Relaxed point defects in Ta2Cs2W9S22 (Amm2)

Each is one defect in a periodic cell, named by the atoms that it adds and removes. Nearby atoms may have rearranged, and its site needn't be the most stable one. Unless it was free, the lattice is the bulk crystal's, which may come from another functional.

W in place of one Ta atom (Cs4S44Ta3W19, charge -1), relaxed in r2SCAN:
70
Lattice="9.1559 0 -5.5694 -9.1559 0 -5.5694 0 17.6723 -2.7847" pbc="T T T"
W -0.001 17.653 -13.907
S -1.549 17.64 -12.052
S 1.549 17.64 -12.053
S -1.517 14.426 -12.048
S 1.517 14.427 -12.049
W -0.001 3.186 -11.133
W 0 6.458 -11.135
W 0 9.65 -11.125
W 0 16.056 -11.12
W 0.001 12.857 -10.926
S -1.553 3.159 -9.286
S 1.552 3.159 -9.286
S -1.56 6.473 -9.292
S 1.56 6.473 -9.291
S -1.538 9.67 -9.271
S 1.539 9.67 -9.269
S -1.746 12.851 -9.259
S 1.747 12.851 -9.257
S -1.536 16.048 -9.263
S 1.535 16.048 -9.261
W 0 11.38 -8.45
W -0.001 14.324 -8.456
Cs -4.577 4.807 -8.388
Ta 0 4.819 -8.352
Cs 4.577 4.808 -8.387
W -0.001 1.564 -8.338
W 0 8.043 -8.326
S -1.533 14.508 -6.552
S 1.531 14.508 -6.552
S -7.613 1.587 -6.486
S -1.555 1.585 -6.496
S 1.554 1.585 -6.496
S 7.611 1.587 -6.486
S -1.556 4.808 -6.453
S 1.555 4.808 -6.452
S -1.554 8.022 -6.498
S 1.553 8.021 -6.498
S -7.609 8.059 -6.491
S 7.61 8.06 -6.491
S -1.533 11.203 -6.548
S 1.533 11.203 -6.548
S -7.641 11.284 -6.48
S 7.642 11.285 -6.478
S -7.602 4.821 -6.447
S 7.601 4.822 -6.447
Cs -4.518 12.869 -5.827
Cs 4.51 12.872 -5.812
W -0.001 3.178 -5.571
W 0 6.439 -5.569
W 0 9.592 -5.558
Ta -0.001 12.856 -5.578
W -0.001 16.115 -5.552
W -0.001 0.014 -5.541
S -1.554 0.006 -3.703
S 1.553 0.006 -3.703
S -1.555 3.172 -3.719
S 1.554 3.171 -3.719
S -1.553 6.474 -3.716
S 1.553 6.474 -3.716
S -1.552 9.657 -3.711
S 1.551 9.657 -3.711
S -1.571 12.859 -3.698
S 1.57 12.859 -3.698
S -1.551 16.063 -3.706
S 1.55 16.063 -3.706
W -0.001 1.584 -2.769
Ta 0 4.822 -2.776
W 0 8.073 -2.77
W 0 11.261 -2.818
W 0 14.456 -2.814

W in place of one Ta atom (Cs4S44Ta3W19, charge -3), loosely relaxed in r2SCAN:
70
Lattice="9.1559 0 -5.5694 -9.1559 0 -5.5694 0 17.6723 -2.7847" pbc="T T T"
S -1.772 14.491 -12.138
S 1.772 14.491 -12.139
S -1.507 17.659 -12.008
S 1.506 17.659 -12.008
W 0.001 13.039 -11.385
W -0.001 15.878 -11.28
W -0.001 6.459 -11.159
W 0 0.004 -11.119
W 0 3.165 -11.142
W 0 9.538 -11.136
S -1.486 12.844 -9.39
S 1.485 12.843 -9.388
S -1.504 16.126 -9.356
S 1.504 16.125 -9.356
S -1.595 3.187 -9.319
S 1.595 3.187 -9.319
S -1.557 6.462 -9.299
S 1.557 6.462 -9.299
S -1.546 9.639 -9.29
S 1.545 9.64 -9.289
Cs -4.585 4.792 -8.375
Ta 0 4.801 -8.373
Cs 4.586 4.789 -8.375
W -0.001 11.207 -8.352
W 0 14.494 -8.41
W 0 1.679 -8.327
W 0 8.054 -8.346
S -1.564 14.5 -6.573
S 1.563 14.5 -6.572
S -7.601 1.571 -6.494
S -1.548 1.631 -6.497
S 1.548 1.631 -6.497
S 7.6 1.571 -6.495
S -7.606 4.81 -6.454
S -1.563 4.833 -6.466
S 1.561 4.834 -6.465
S 7.605 4.81 -6.454
S -7.572 8.014 -6.528
S -1.548 8.039 -6.5
S 1.546 8.039 -6.499
S 7.571 8.015 -6.528
S -7.634 11.221 -6.464
S -1.565 11.215 -6.519
S 1.564 11.214 -6.518
S 7.634 11.221 -6.463
W 0 3.22 -5.572
W -0.001 6.449 -5.577
W -0.001 9.63 -5.555
Ta -0.001 12.869 -5.609
W -0.001 16.087 -5.622
W 0 0.075 -5.525
Cs -4.539 12.831 -5.507
Cs 4.54 12.821 -5.512
S -1.579 0.002 -3.709
S 1.578 0.002 -3.709
S -1.555 3.173 -3.719
S 1.555 3.174 -3.719
S -1.558 6.467 -3.73
S 1.557 6.467 -3.73
S -1.559 9.658 -3.704
S 1.557 9.659 -3.704
S -1.564 12.845 -3.698
S 1.561 12.845 -3.698
S -1.51 16.036 -3.715
S 1.509 16.036 -3.715
W 0 1.565 -2.777
Ta 0 4.818 -2.784
W -0.001 8.06 -2.78
W -0.001 11.228 -2.776
W -0.001 14.414 -2.648

W in place of one S atom (Cs4S43Ta4W19, charge +2), loosely relaxed in r2SCAN:
70
Lattice="9.1559 0 -5.5694 -9.1559 0 -5.5694 0 17.6723 -2.7847" pbc="T T T"
W 1.569 17.201 -12.402
S -1.61 14.447 -12.095
S 1.586 14.669 -12.078
W 0.004 3.216 -11.131
W 0.08 6.454 -11.137
W 0.078 9.633 -11.12
Ta 0.025 12.894 -11.115
W -0.192 16.084 -11.074
S -1.737 0.006 -9.269
S 1.602 3.07 -9.322
S -1.498 3.159 -9.274
S -1.462 6.46 -9.283
S 1.635 6.457 -9.29
S -1.474 9.632 -9.279
S 1.624 9.664 -9.272
S 1.465 16.121 -9.292
S -1.536 12.84 -9.236
S 1.574 12.911 -9.22
S -1.657 16.096 -9.164
W 0.026 1.452 -8.414
Cs -4.522 4.849 -8.396
Ta 0.084 4.789 -8.355
Cs 4.636 4.915 -8.374
W 0.052 11.243 -8.356
W 0.086 8.055 -8.34
W -0.025 14.497 -8.34
S 1.551 1.522 -6.524
S -1.52 1.612 -6.531
S 7.508 1.74 -6.522
S -7.555 4.802 -6.458
S -1.474 4.816 -6.469
S 7.656 4.873 -6.464
S -7.525 8.046 -6.493
S -1.465 8.024 -6.499
S 1.632 8.034 -6.492
S 7.691 8.045 -6.492
S -1.494 11.19 -6.505
S 1.601 11.229 -6.504
S 7.67 11.208 -6.491
S -7.553 11.257 -6.492
S -1.565 14.488 -6.483
S 1.545 14.548 -6.495
S -7.687 1.558 -6.43
S 1.63 4.781 -6.448
W 8.91 0.021 -5.617
W 0.047 3.176 -5.576
W 0.083 6.437 -5.577
W 0.073 9.62 -5.555
Cs 4.592 12.689 -5.553
Ta 0.033 12.864 -5.558
W -0.046 0.014 -5.537
Cs -4.52 12.562 -5.467
W -0.045 16.106 -5.538
S -1.592 0.024 -3.68
S 1.509 0.009 -3.688
S 1.582 3.132 -3.709
S -1.527 3.205 -3.75
S -1.475 6.486 -3.734
S 1.627 6.466 -3.721
S -1.473 9.643 -3.707
S 1.622 9.663 -3.707
S -1.516 12.828 -3.662
S 1.583 12.898 -3.657
S -1.651 15.99 -3.734
S 1.518 16.131 -3.641
W -0.029 1.596 -2.764
Ta 0.057 4.824 -2.792
W 0.081 8.066 -2.77
W 0.063 11.245 -2.777
W -0.016 14.494 -2.769

W in place of one S atom (Cs4S43Ta4W19, charge -2), loosely relaxed in r2SCAN:
70
Lattice="9.1559 0 -5.5694 -9.1559 0 -5.5694 0 17.6723 -2.7847" pbc="T T T"
S 1.62 17.656 -12.051
S -1.49 14.481 -12.003
S 1.62 14.488 -12.04
S -1.478 17.657 -12.044
W -0.108 9.431 -11.337
W 0.057 3.16 -11.159
W -0.012 6.408 -11.226
Ta 0.102 12.828 -11.076
W 0.071 16.072 -11.091
W 1.304 10.294 -9.67
S 1.583 6.559 -9.376
S -1.493 3.164 -9.308
S 1.624 3.181 -9.316
S -1.517 6.488 -9.334
S -1.537 9.699 -9.308
S 1.708 12.812 -9.17
S -1.556 12.921 -9.237
S 1.612 16.046 -9.233
S -1.484 16.078 -9.246
W 0.073 1.581 -8.355
Ta 0.058 4.843 -8.409
Cs -4.529 5.014 -8.421
Cs 4.595 4.979 -8.392
W 0.038 8.133 -8.406
W 0.029 14.465 -8.307
W -9.092 17.654 -8.334
W 0.069 17.668 -8.338
W -0.111 11.359 -8.129
S 7.438 7.83 -6.618
S -7.62 7.95 -6.603
S -1.54 8.031 -6.573
S 1.557 8.117 -6.568
S -7.546 1.573 -6.506
S -1.477 1.584 -6.514
S 1.619 1.589 -6.506
S 7.672 1.564 -6.503
S 7.627 4.736 -6.497
S -7.573 4.796 -6.501
S -1.497 4.796 -6.522
S 1.605 4.832 -6.504
S -7.468 11.141 -6.473
S 7.6 11.232 -6.474
S -1.55 14.53 -6.467
S -1.493 17.67 -6.493
S 1.608 17.652 -6.478
S 1.517 11.231 -6.396
S 1.569 14.473 -6.439
S -1.713 11.22 -6.329
W 0.062 3.181 -5.601
W 0.026 6.449 -5.643
W -0.052 9.628 -5.54
Cs 4.58 12.707 -5.513
Cs -4.603 12.752 -5.467
Ta -0.037 12.867 -5.469
W 0.038 16.084 -5.53
S -1.51 3.138 -3.763
S -1.554 6.396 -3.833
S 1.561 6.459 -3.792
S 1.614 3.166 -3.748
S -1.592 9.611 -3.696
S 1.499 9.607 -3.71
S 1.594 16.045 -3.685
S -1.5 16.07 -3.67
S 1.551 12.815 -3.604
S -1.567 12.869 -3.569
W 0.06 1.572 -2.787
Ta 0.028 4.792 -2.834
W -0.051 7.98 -2.836
W -0.031 11.194 -2.741
W 0.036 14.467 -2.722

W in place of one S atom (Cs4S43Ta4W19, charge -4, atomic moments summing to 1.4 μB), relaxed in r2SCAN:
70
Lattice="9.1559 0 -5.5694 -9.1559 0 -5.5694 0 17.6723 -2.7847" pbc="T T T"
S 1.573 14.584 -12.164
S -1.535 14.52 -12.112
W 0.028 3.359 -11.185
Ta 0.037 12.869 -11.198
W 0.038 16.155 -11.195
W 0.047 6.277 -11.15
W 0.051 9.653 -11.13
W 1.306 0.602 -9.667
S -1.55 16.091 -9.352
S -1.475 0.064 -9.333
S -1.543 3.176 -9.286
S 1.589 6.434 -9.257
S -1.514 6.461 -9.269
S -1.504 9.636 -9.3
S 1.597 9.641 -9.29
S -1.519 12.841 -9.308
S 1.578 12.877 -9.285
S 1.529 16.166 -9.329
S 1.572 3.068 -9.239
Cs -4.509 4.696 -8.527
Cs 4.526 4.676 -8.457
W 0.036 11.226 -8.384
W -0.001 14.49 -8.415
Ta 0.008 4.781 -8.309
W 0.043 8.063 -8.332
W -0.117 1.654 -8.011
S -1.595 14.415 -6.621
S 1.546 14.479 -6.574
S -7.585 7.986 -6.454
S -1.515 8.014 -6.494
S 1.582 7.999 -6.483
S -7.535 11.219 -6.535
S -1.539 11.167 -6.544
S 1.59 11.196 -6.528
S 7.625 11.203 -6.525
S -7.594 1.561 -6.412
S 7.587 1.657 -6.436
S -7.386 4.818 -6.444
S -1.57 4.832 -6.426
S 1.552 4.775 -6.398
S 7.471 4.836 -6.424
S 7.684 7.99 -6.446
S -1.603 17.648 -6.434
S 1.465 17.633 -6.445
S -1.751 1.617 -6.269
S 1.531 1.613 -6.335
W 0.035 9.595 -5.57
Ta 0 12.821 -5.62
Cs -4.594 13.117 -5.552
Cs 4.608 13.097 -5.589
W -0.08 15.96 -5.593
W -0.073 0.037 -5.512
W -0.052 3.196 -5.458
W 0.017 6.42 -5.54
S -1.767 15.842 -3.829
S 1.53 15.982 -3.818
S -1.524 6.446 -3.674
S 1.577 6.427 -3.688
S -1.513 9.6 -3.715
S 1.591 9.609 -3.72
S -1.551 12.766 -3.707
S 1.558 12.827 -3.715
S 1.547 3.149 -3.645
S -1.586 3.201 -3.612
W -0.168 17.446 -3.054
W -0.034 14.444 -2.876
W 0.041 8.03 -2.761
W 0.034 11.19 -2.798
W -0.045 1.598 -2.697
Ta 0.024 4.801 -2.646

W in place of one S atom (Cs4S43Ta4W19, charge +1, atomic moments summing to 0.8 μB), loosely relaxed in r2SCAN:
70
Lattice="9.1559 0 -5.5694 -9.1559 0 -5.5694 0 17.6723 -2.7847" pbc="T T T"
W 1.597 17.149 -12.378
S -1.585 14.461 -12.09
S 1.589 14.652 -12.054
S -1.7 17.669 -12.06
W -0.01 3.21 -11.151
W 0.07 6.45 -11.139
W 0.079 9.632 -11.119
Ta 0.032 12.893 -11.112
W -0.169 16.085 -11.024
S 1.589 3.053 -9.337
S -1.514 3.153 -9.279
S 1.629 6.446 -9.294
S -1.47 6.459 -9.282
S -1.472 9.633 -9.276
S 1.624 9.659 -9.271
S 1.47 16.116 -9.25
S -1.533 12.835 -9.232
S 1.576 12.91 -9.211
S -1.674 16.083 -9.143
W 0.011 1.462 -8.416
Cs -4.528 4.791 -8.408
Ta 0.073 4.781 -8.363
Cs 4.619 4.839 -8.391
W 0.084 8.051 -8.341
W 0.056 11.241 -8.348
W -0.029 14.494 -8.32
S 1.536 1.515 -6.537
S -7.68 1.59 -6.472
S -1.531 1.611 -6.536
S 7.488 1.732 -6.533
S -7.566 4.801 -6.463
S -1.484 4.821 -6.477
S 1.621 4.777 -6.46
S 7.636 4.873 -6.466
S -7.531 8.039 -6.492
S -1.465 8.028 -6.499
S 1.631 8.028 -6.493
S 7.688 8.048 -6.493
S -1.488 11.193 -6.496
S 1.61 11.227 -6.499
S 7.673 11.21 -6.49
S -7.545 11.251 -6.487
S -1.562 14.477 -6.465
S 1.551 14.547 -6.487
W 8.955 0.052 -5.631
W 0.034 3.175 -5.588
W 0.078 6.436 -5.578
W 0.078 9.621 -5.553
Cs 4.601 12.765 -5.573
W -0.056 0.007 -5.532
Cs -4.515 12.616 -5.473
Ta 0.043 12.863 -5.546
W -0.038 16.107 -5.543
S -1.541 3.21 -3.764
S -1.604 0.021 -3.677
S 1.501 0.022 -3.692
S 1.568 3.139 -3.723
S -1.485 6.491 -3.737
S 1.621 6.461 -3.721
S -1.469 9.651 -3.706
S 1.626 9.66 -3.704
S -1.623 16.015 -3.725
S 1.528 16.154 -3.664
S -1.501 12.845 -3.647
S 1.599 12.902 -3.648
W -0.045 1.608 -2.772
Ta 0.042 4.825 -2.795
W 0.078 8.065 -2.772
W 0.071 11.247 -2.77
W 0.011 14.513 -2.769

W in place of one S atom (Cs4S43Ta4W19, charge -1, atomic moments summing to 0.7 μB), loosely relaxed in r2SCAN:
70
Lattice="9.1559 0 -5.5694 -9.1559 0 -5.5694 0 17.6723 -2.7847" pbc="T T T"
S 1.616 17.656 -12.05
S -1.504 14.49 -12.01
S 1.61 14.48 -12.035
S -1.483 17.662 -12.044
W -0.108 9.416 -11.353
W 0.055 3.158 -11.159
W -0.007 6.401 -11.23
Ta 0.062 12.843 -11.083
W 0.064 16.074 -11.095
W 1.352 10.234 -9.64
S 1.586 6.554 -9.381
S -1.493 3.164 -9.307
S 1.621 3.177 -9.317
S -1.511 6.491 -9.334
S -1.495 9.712 -9.32
S 1.632 12.81 -9.159
S -1.561 12.928 -9.226
S -1.486 16.083 -9.247
S 1.606 16.053 -9.238
W 0.07 1.581 -8.353
Ta 0.058 4.842 -8.41
Cs 4.598 4.938 -8.4
Cs -4.529 4.958 -8.427
W 0.044 8.13 -8.407
W 0.032 14.475 -8.298
W -9.097 17.654 -8.332
W 0.066 17.67 -8.336
W -0.106 11.369 -8.118
S 7.448 7.83 -6.617
S -7.611 7.937 -6.606
S -1.532 8.037 -6.573
S 1.561 8.118 -6.563
S -7.55 1.57 -6.505
S -1.479 1.586 -6.511
S 1.615 1.591 -6.505
S 7.668 1.564 -6.502
S 7.627 4.734 -6.499
S -7.572 4.788 -6.503
S -1.496 4.801 -6.523
S 1.605 4.832 -6.504
S -7.548 11.121 -6.458
S 7.592 11.222 -6.481
S -1.543 14.53 -6.464
S 1.608 17.655 -6.478
S 1.533 11.23 -6.396
S 1.573 14.479 -6.434
S -1.703 11.222 -6.333
W 0.06 3.184 -5.602
W 0.029 6.451 -5.643
W -0.042 9.635 -5.538
Cs -4.573 12.849 -5.489
Cs 4.585 12.756 -5.515
Ta -0.028 12.867 -5.469
W 0.039 16.086 -5.53
S -1.51 3.139 -3.764
S -1.551 6.397 -3.833
S 1.565 6.455 -3.793
S -1.496 -0.001 -3.707
S 1.611 3.163 -3.748
S -1.583 9.613 -3.695
S 1.509 9.603 -3.71
S 1.59 16.046 -3.682
S -1.501 16.07 -3.672
S 1.559 12.82 -3.602
S -1.562 12.863 -3.572
W 0.057 1.571 -2.786
Ta 0.028 4.79 -2.835
W -0.043 7.976 -2.837
W -0.019 11.193 -2.745
W 0.034 14.466 -2.723

W in place of one S atom (Cs4S43Ta4W19, charge -3, atomic moments summing to 0.7 μB), relaxed in r2SCAN:
70
Lattice="9.1559 0 -5.5694 -9.1559 0 -5.5694 0 17.6723 -2.7847" pbc="T T T"
S 1.572 14.578 -12.158
S -1.535 14.516 -12.109
W 0.026 3.345 -11.195
Ta 0.037 12.87 -11.191
W 0.034 16.15 -11.186
W 0.049 6.34 -11.131
W 0.051 9.63 -11.134
W 1.33 0.589 -9.629
S -1.509 0.049 -9.304
S -1.541 3.176 -9.295
S 1.597 6.43 -9.254
S -1.522 6.457 -9.266
S -1.504 9.631 -9.302
S 1.597 9.636 -9.292
S -1.519 12.839 -9.302
S 1.58 12.875 -9.281
S -1.552 16.085 -9.345
S 1.531 16.162 -9.326
S 1.566 3.072 -9.241
Cs -4.523 4.695 -8.52
Cs 4.543 4.701 -8.441
W 0.037 11.221 -8.384
W 0.002 14.488 -8.413
Ta 0.007 4.785 -8.314
W 0.043 8.05 -8.345
W -0.122 1.649 -8.029
S -1.581 14.426 -6.61
S 1.54 14.488 -6.567
S -7.576 7.997 -6.476
S -1.511 8.018 -6.501
S 1.579 8.002 -6.489
S 7.676 8 -6.469
S -7.545 11.215 -6.532
S -1.536 11.171 -6.544
S 1.591 11.198 -6.529
S 7.634 11.199 -6.522
S 1.473 17.636 -6.458
S -7.617 1.53 -6.419
S 7.592 1.633 -6.43
S -7.421 4.838 -6.441
S -1.571 4.833 -6.43
S 1.548 4.775 -6.402
S 7.509 4.853 -6.422
S -1.609 17.65 -6.442
S -1.75 1.614 -6.275
S 1.52 1.608 -6.345
W 0.036 9.6 -5.572
Ta 0.003 12.822 -5.613
Cs -4.588 13.092 -5.562
Cs 4.605 13.086 -5.594
W -0.074 15.995 -5.596
W -0.075 0.028 -5.512
W -0.056 3.195 -5.471
W 0.017 6.422 -5.546
S -1.754 15.858 -3.823
S 1.525 15.983 -3.809
S 1.578 6.434 -3.698
S -1.523 6.452 -3.683
S -1.514 9.605 -3.722
S 1.593 9.614 -3.726
S -1.551 12.77 -3.705
S 1.559 12.83 -3.711
S 1.534 3.143 -3.65
S -1.579 3.196 -3.613
W -0.145 17.443 -2.991
W -0.034 14.445 -2.869
W 0.042 8.034 -2.771
W 0.034 11.191 -2.801
W -0.047 1.569 -2.708
Ta 0.024 4.811 -2.664

S in place of one Cs atom (Cs3S45Ta4W18, charge -3), loosely relaxed in r2SCAN:
70
Lattice="9.1559 0 -5.5694 -9.1559 0 -5.5694 0 17.6723 -2.7847" pbc="T T T"
S -1.579 14.454 -12.102
S 1.558 14.451 -12.098
S -1.572 17.63 -12.071
S 1.554 17.628 -12.071
W -0.01 3.167 -11.156
W -0.009 6.409 -11.159
Ta -0.019 12.825 -11.158
W -0.015 16.04 -11.176
W -0.006 0.009 -11.118
W -0.011 9.596 -11.144
Cs 4.559 14.389 -9.924
S -1.564 3.131 -9.302
S 1.547 3.13 -9.305
S -1.565 6.431 -9.31
S 1.547 6.432 -9.31
S -1.559 9.614 -9.29
S 1.533 9.617 -9.287
S -1.54 16.006 -9.281
S 1.517 16.018 -9.289
S -1.563 12.824 -9.247
S 1.525 12.813 -9.248
W -0.009 1.531 -8.357
Cs -4.583 4.77 -8.406
Ta -0.008 4.779 -8.369
Cs 4.567 4.796 -8.404
W -0.01 8.018 -8.36
W -0.018 11.196 -8.344
W -0.009 14.421 -8.261
W -0.011 17.621 -8.344
S 3.745 14.474 -6.609
S -1.553 1.536 -6.5
S 1.535 1.54 -6.502
S -7.62 1.575 -6.511
S 7.6 1.575 -6.511
S -7.604 4.787 -6.474
S -1.565 4.772 -6.474
S 1.548 4.772 -6.473
S 7.586 4.789 -6.475
S -7.618 8.003 -6.513
S -1.564 7.992 -6.517
S 1.545 7.992 -6.517
S 7.599 8.002 -6.513
S -7.6 11.183 -6.506
S -1.571 11.176 -6.497
S 1.548 11.174 -6.5
S 7.579 11.18 -6.509
S -1.698 14.414 -6.53
S 1.672 14.411 -6.53
S -1.523 17.594 -6.461
S 1.528 17.619 -6.469
W 0.022 15.877 -5.665
W -0.009 3.145 -5.581
W -0.009 6.403 -5.595
W -0.01 9.573 -5.574
Ta -0.008 12.866 -5.606
S -1.588 3.14 -3.751
S -1.505 16.053 -3.767
S 1.57 3.14 -3.749
S -1.563 6.43 -3.743
S 1.547 6.429 -3.741
S -1.554 9.611 -3.721
S 1.538 9.611 -3.723
S -1.551 12.807 -3.691
S 1.551 12.811 -3.693
S 1.521 16.052 -3.749
W -0.009 1.601 -2.776
Ta -0.01 4.772 -2.807
W -0.009 8.02 -2.792
W -0.004 11.191 -2.778
W -0.003 14.432 -2.792

S in place of one Ta atom (Cs4S45Ta3W18, charge -3), loosely relaxed in r2SCAN:
70
Lattice="9.1559 0 -5.5694 -9.1559 0 -5.5694 0 17.6723 -2.7847" pbc="T T T"
S -1.465 11.138 -11.976
S 1.456 11.143 -11.971
S -1.549 14.541 -12.046
S 1.551 14.539 -12.044
W 0 6.435 -11.259
W -0.002 9.299 -11.267
W 0.001 3.164 -11.173
W 0.002 0.015 -11.131
W 0.001 16.121 -11.132
S 0.012 12.375 -10.571
S -1.55 6.475 -9.354
S 1.549 6.476 -9.354
S -1.555 0.027 -9.286
S 1.557 0.027 -9.284
S -1.564 3.182 -9.328
S 1.565 3.182 -9.328
S -1.504 9.698 -9.341
S 1.499 9.698 -9.341
S -1.534 16.101 -9.276
S 1.533 16.099 -9.274
S -1.638 12.967 -9.075
S 1.618 12.968 -9.091
W 0.001 1.608 -8.374
Ta 0 4.823 -8.405
Cs -4.571 4.946 -8.422
Cs 4.573 4.943 -8.421
W -0.001 8.081 -8.378
W -0.004 11.319 -8.294
W -0.003 14.566 -8.222
S -7.47 7.89 -6.598
S 7.468 7.889 -6.598
S -7.599 1.584 -6.521
S -1.549 1.605 -6.523
S 1.55 1.605 -6.522
S 7.602 1.583 -6.522
S -7.597 4.773 -6.504
S -1.559 4.809 -6.509
S 1.558 4.809 -6.509
S 7.597 4.773 -6.505
S -1.558 8.031 -6.547
S 1.557 8.03 -6.548
S -1.564 11.203 -6.465
S 1.563 11.203 -6.469
S -1.578 14.514 -6.414
S 1.579 14.511 -6.417
Cs -4.662 12.898 -5.656
Cs 4.676 12.895 -5.659
W 0 0.02 -5.568
W 0 3.19 -5.606
W 0 6.434 -5.639
W 0 9.594 -5.573
Ta 0 12.85 -5.504
W 0.002 16.094 -5.528
S -1.564 3.157 -3.762
S 1.566 3.158 -3.762
S -1.547 6.434 -3.788
S 1.546 6.435 -3.788
S -1.551 0.001 -3.71
S 1.554 0.001 -3.711
S -1.552 9.601 -3.714
S 1.551 9.601 -3.713
S -1.539 16.079 -3.681
S 1.543 16.079 -3.681
S -1.547 12.842 -3.596
S 1.549 12.84 -3.597
W 0.001 1.582 -2.796
Ta 0 4.787 -2.83
W -0.001 7.989 -2.769
W -0.001 11.167 -2.762
W 0.001 14.487 -2.733

S in place of one Ta atom (Cs4S45Ta3W18, charge +2, atomic moments summing to 0.9 μB), relaxed in r2SCAN:
70
Lattice="9.1559 0 -5.5694 -9.1559 0 -5.5694 0 17.6723 -2.7847" pbc="T T T"
S -1.534 14.561 -12.138
S 1.548 14.567 -12.141
W -0.007 9.564 -11.214
W -0.001 3.185 -11.144
W -0.003 6.404 -11.148
W 0.004 16.159 -11.148
S 0.01 13.545 -10.736
S -1.557 0.037 -9.288
S 1.562 0.04 -9.289
S -1.558 3.174 -9.301
S 1.558 3.176 -9.301
S -1.562 6.46 -9.308
S 1.557 6.461 -9.308
S -1.531 9.657 -9.318
S 1.525 9.656 -9.321
S -1.554 16.097 -9.278
S 1.561 16.099 -9.276
S -1.53 12.823 -9.177
S 1.541 12.821 -9.167
Cs -4.58 4.812 -8.394
Ta -0.002 4.819 -8.365
Cs 4.577 4.813 -8.393
W -0.003 8.052 -8.379
W 0.001 1.6 -8.35
W 0 11.215 -8.284
W 0.004 14.505 -8.297
S -7.635 11.118 -6.562
S 7.611 11.108 -6.569
S -7.605 1.606 -6.508
S -1.551 1.604 -6.503
S 1.552 1.607 -6.503
S 7.606 1.604 -6.508
S -7.6 4.794 -6.469
S -1.558 4.807 -6.468
S 1.555 4.809 -6.467
S 7.596 4.791 -6.469
S -7.611 7.967 -6.531
S -1.551 8.01 -6.529
S 1.546 8.01 -6.529
S 7.601 7.964 -6.532
S -1.562 11.197 -6.466
S 1.562 11.194 -6.464
S -1.567 14.515 -6.483
S 1.571 14.515 -6.48
W -9.154 0.024 -5.572
W 0.002 0.02 -5.57
W -0.001 3.188 -5.579
W -0.002 6.425 -5.588
W -0.002 9.59 -5.579
Cs -4.617 12.637 -5.613
Cs 4.616 12.651 -5.609
Ta 0.001 12.855 -5.551
W 0.002 16.108 -5.577
S -1.563 9.584 -3.753
S -1.554 0.014 -3.727
S 1.557 0.015 -3.726
S -1.558 3.16 -3.736
S 1.558 3.162 -3.736
S -1.562 6.438 -3.748
S 1.557 6.439 -3.747
S 1.555 9.585 -3.75
S -1.559 16.128 -3.742
S 1.564 16.129 -3.743
S -1.532 12.856 -3.632
S 1.53 12.851 -3.63
W 0.001 1.585 -2.786
Ta -0.002 4.8 -2.796
W -0.004 8.01 -2.807
W -0.006 11.13 -2.792
W 0.003 14.564 -2.83

S in place of one Ta atom (Cs4S45Ta3W18, charge -2, atomic moments summing to 0.8 μB), loosely relaxed in r2SCAN:
70
Lattice="9.1559 0 -5.5694 -9.1559 0 -5.5694 0 17.6723 -2.7847" pbc="T T T"
S -1.549 14.54 -12.063
S 1.551 14.539 -12.062
W 0.001 3.177 -11.166
W 0 6.407 -11.198
W -0.003 9.413 -11.235
W 0.002 0.015 -11.134
W 0 16.113 -11.135
S 0.01 12.35 -10.593
S -1.553 0.022 -9.286
S 1.555 0.021 -9.285
S -1.561 3.175 -9.322
S 1.563 3.176 -9.321
S -1.554 6.463 -9.33
S 1.553 6.464 -9.329
S -1.526 9.667 -9.318
S 1.522 9.667 -9.318
S -1.537 16.095 -9.284
S 1.536 16.094 -9.283
S -1.626 12.939 -9.099
S 1.611 12.94 -9.111
W 0.001 1.602 -8.368
Ta 0 4.815 -8.387
Cs -4.574 4.856 -8.421
Cs 4.575 4.855 -8.42
W -0.001 8.055 -8.376
W -0.004 11.289 -8.299
W -0.002 14.555 -8.249
S -7.545 7.926 -6.571
S 7.543 7.924 -6.572
S -7.602 1.591 -6.517
S -1.548 1.6 -6.517
S 1.549 1.6 -6.517
S 7.605 1.59 -6.517
S -7.595 4.782 -6.493
S -1.56 4.806 -6.493
S 1.56 4.806 -6.493
S 7.595 4.781 -6.493
S -1.551 8.025 -6.534
S 1.55 8.025 -6.534
S -1.564 11.198 -6.473
S 1.563 11.198 -6.475
S 7.665 11.18 -6.452
S -7.672 11.185 -6.449
S -1.572 14.513 -6.439
S 1.573 14.511 -6.441
Cs 4.655 12.964 -5.653
W 0 0.014 -5.568
W 0 3.187 -5.599
W 0 6.428 -5.618
W 0 9.598 -5.564
Cs -4.644 12.966 -5.647
Ta 0 12.851 -5.522
W 0.002 16.097 -5.538
S -1.56 3.158 -3.753
S 1.561 3.159 -3.753
S -1.554 6.436 -3.774
S 1.554 6.437 -3.774
S -1.551 0.001 -3.713
S 1.554 0.001 -3.713
S -1.561 9.607 -3.72
S 1.561 9.607 -3.72
S -1.541 16.086 -3.693
S 1.544 16.085 -3.693
S -1.545 12.854 -3.618
S 1.546 12.853 -3.619
W 0.001 1.582 -2.792
Ta 0.001 4.795 -2.819
W -0.001 8.006 -2.804
W -0.001 11.171 -2.788
W 0.001 14.497 -2.748
